Relaxed surfaces of TbPdGe (Imm2)

Miller indices refer to the conventional cell with roughly a = 4.4 Å, b = 21.2 Å, c = 7.6 Å. A slab's termination, or an adsorbate's site, needn't be the most stable one. Unless it was free, the lattice is the bulk crystal's, which may come from another functional.

A (031) slab (12 Ge, 12 Pd and 12 Tb atoms), relaxed in r2SCAN with the first 18 atoms held:
36
Lattice="4.3872 0 0 2.1936 15.5191 0 0 0 23.6793" pbc="T T F"
Ge 4.387 4.597 9.827
Pd 4.387 14.964 9.942
Ge 2.194 9.635 9.984
Pd 4.387 10.757 10.681
Ge 4.387 0.383 10.831
Tb 2.194 2.463 10.783
Pd 2.194 5.415 10.824
Tb 4.387 7.625 10.784
Tb 2.194 12.798 10.795
Ge 2.194 6.978 12.848
Tb 2.194 9.957 12.946
Pd 4.387 1.775 13.007
Tb 4.387 4.817 13.002
Ge 4.387 12.005 12.994
Tb 4.387 15.188 12.975
Pd 2.194 13.061 13.736
Ge 2.194 2.732 13.876
Pd 4.387 7.758 13.915
Ge 2.194 1.342 7.871
Tb 2.194 4.443 7.853
Ge 4.387 6.435 7.877
Tb 4.387 9.59 7.909
Tb 2.194 14.82 7.859
Pd 2.194 11.56 8.289
Ge 4.387 12.789 8.407
Pd 2.194 7.527 8.538
Pd 4.387 2.249 8.692
Ge 4.387 10.058 15.092
Pd 2.194 4.864 15.25
Pd 2.194 0.758 15.511
Ge 2.194 15.027 15.516
Pd 2.194 10.836 15.826
Tb 4.387 13.024 15.813
Tb 4.387 2.765 15.881
Tb 2.194 7.838 15.867
Ge 4.387 5.869 15.955

A (021) slab (24 Ge, 24 Pd and 24 Tb atoms), relaxed in r2SCAN with the first 31 atoms held:
72
Lattice="4.3872 0 0 0 25.9932 0 0 0 29.3621" pbc="T T F"
Tb 0 4.427 12.334
Pd 2.194 15.608 12.433
Ge 2.194 19.911 12.446
Pd 2.194 2.081 12.848
Ge 2.194 6.426 12.788
Tb 0 17.782 12.832
Tb 2.194 9.549 13.401
Pd 0 20.872 13.353
Pd 0 25.142 13.463
Pd 0 7.313 13.724
Pd 0 11.607 13.85
Tb 2.194 22.849 13.87
Ge 2.194 4.221 14.373
Tb 0 14.589 14.449
Ge 2.194 25.885 14.521
Ge 2.194 16.738 14.727
Tb 0 1.94 14.886
Ge 2.194 12.373 14.891
Tb 2.194 19.638 15.414
Pd 0 4.825 15.513
Ge 0 9.128 15.526
Tb 2.194 6.999 15.912
Pd 0 17.291 15.927
Ge 0 21.636 15.868
Pd 2.194 10.09 16.433
Pd 2.194 14.359 16.543
Tb 0 24.76 16.48
Pd 2.194 22.524 16.804
Pd 2.194 0.824 16.929
Tb 0 12.067 16.95
Ge 0 19.431 17.453
Pd 0 6.944 8.285
Tb 0 10.213 8.356
Ge 2.194 8.042 8.632
Ge 2.194 12.204 8.757
Tb 2.194 15.251 9.333
Ge 0 4.688 9.39
Pd 0 12.943 9.727
Ge 0 17.196 9.749
Tb 2.194 2.809 9.861
Pd 2.194 5.761 10.156
Pd 2.194 9.924 10.411
Tb 0 20.278 10.398
Pd 2.194 18.142 10.602
Tb 0 7.701 10.879
Pd 2.194 22.127 11.154
Ge 0 15.017 11.305
Ge 0 10.751 11.406
Ge 0 1.537 11.468
Tb 2.194 25.37 11.464
Ge 0 23.269 11.567
Tb 2.194 12.763 11.869
Tb 2.194 3.763 17.5
Ge 0 5.866 17.837
Tb 2.194 17.151 17.83
Ge 0 15.075 17.862
Ge 0 1.615 17.968
Pd 2.194 19.998 18.397
Tb 0 8.793 18.462
Tb 0 22.119 18.868
Pd 2.194 6.529 18.965
Ge 2.194 10.756 19
Ge 2.194 24.103 18.952
Pd 0 25.347 19.179
Tb 2.194 13.649 19.344
Pd 0 3.464 19.71
Pd 0 11.568 19.767
Tb 2.194 1.22 19.936
Ge 2.194 4.266 20.605
Ge 2.194 8.549 20.581
Tb 0 6.248 20.927
Pd 0 9.13 21.394

A (051) slab (18 Ge, 18 Pd and 18 Tb atoms), relaxed in r2SCAN with the first 23 atoms held:
54
Lattice="4.3872 0 0 2.1936 21.7031 0 0 0 27.1311" pbc="T T F"
Ge 4.387 20.603 11.379
Ge 2.194 7.429 11.653
Tb 2.194 10.694 11.69
Tb 2.194 18.54 12.042
Pd 4.387 8.685 12.064
Pd 2.194 21.615 12.229
Ge 4.387 2.497 12.699
Pd 2.194 15.587 12.769
Tb 4.387 5.667 12.908
Tb 4.387 13.534 13.239
Ge 4.387 16.723 13.386
Pd 2.194 3.53 13.472
Ge 4.387 10.447 14.014
Pd 4.387 19.223 14.035
Tb 2.194 0.652 14.134
Tb 2.194 8.445 14.454
Pd 2.194 11.648 14.483
Ge 2.194 20.346 14.675
Ge 2.194 5.529 15.067
Ge 2.194 14.057 15.342
Tb 2.194 17.322 15.378
Tb 4.387 3.466 15.731
Pd 4.387 15.313 15.753
Ge 4.387 13.931 8.04
Tb 2.194 11.88 8.331
Pd 2.194 14.928 8.704
Ge 2.194 17.5 9.047
Ge 4.387 10.088 9.31
Tb 2.194 20.5 9.309
Tb 4.387 6.887 9.646
Pd 2.194 8.883 9.558
Pd 4.387 18.678 9.709
Ge 4.387 3.819 10.332
Pd 4.387 12.481 10.406
Tb 4.387 15.852 10.434
Pd 2.194 5.049 10.735
Tb 2.194 1.908 10.77
Ge 2.194 13.676 10.971
Pd 4.387 6.587 15.901
Pd 4.387 0.453 16.543
Ge 4.387 9.103 16.503
Tb 4.387 12.171 16.48
Ge 2.194 1.723 16.923
Tb 4.387 19.95 16.934
Pd 2.194 10.054 17.054
Tb 2.194 7.135 17.792
Ge 4.387 17.01 17.811
Pd 2.194 4.071 17.888
Tb 2.194 15.201 18.051
Pd 2.194 18.343 18.079
Ge 4.387 5.255 18.32
Pd 2.194 0.2 18.919
Tb 4.387 2.247 18.971
Ge 2.194 20.762 19.01

A (010) slab (12 Ge, 12 Pd and 12 Tb atoms), relaxed in r2SCAN with the first 16 atoms held:
36
Lattice="7.5859 0 0 0 8.7743 0 0 0 25.9603" pbc="T T F"
Tb 0.612 0 11.226
Tb 3.792 2.194 11.226
Tb 0.612 4.387 11.226
Tb 3.792 6.581 11.226
Ge 5.327 0 12.584
Ge 5.327 4.387 12.584
Pd 6.605 2.194 12.758
Pd 6.605 6.581 12.758
Ge 1.542 2.194 13.18
Ge 1.542 6.581 13.18
Pd 2.839 0 13.432
Pd 2.839 4.387 13.432
Tb 4.413 2.194 14.735
Tb 4.413 6.581 14.735
Tb 0.062 0 14.763
Tb 0.062 4.387 14.763
Tb 7.533 0 8.011
Tb 7.533 4.387 8.011
Ge 1.525 2.194 9.124
Ge 1.525 6.581 9.124
Pd 2.729 0 9.256
Pd 2.729 4.387 9.256
Pd 6.582 2.194 9.706
Pd 6.582 6.581 9.706
Ge 5.25 0 9.91
Ge 5.25 4.387 9.91
Pd 1.652 2.194 16.058
Pd 1.652 6.581 16.058
Ge 2.96 0 16.19
Ge 2.96 4.387 16.19
Pd 5.481 0 16.584
Pd 5.481 4.387 16.584
Ge 6.683 2.194 16.965
Ge 6.683 6.581 16.965
Tb 0.63 0 17.989
Tb 0.63 4.387 17.989
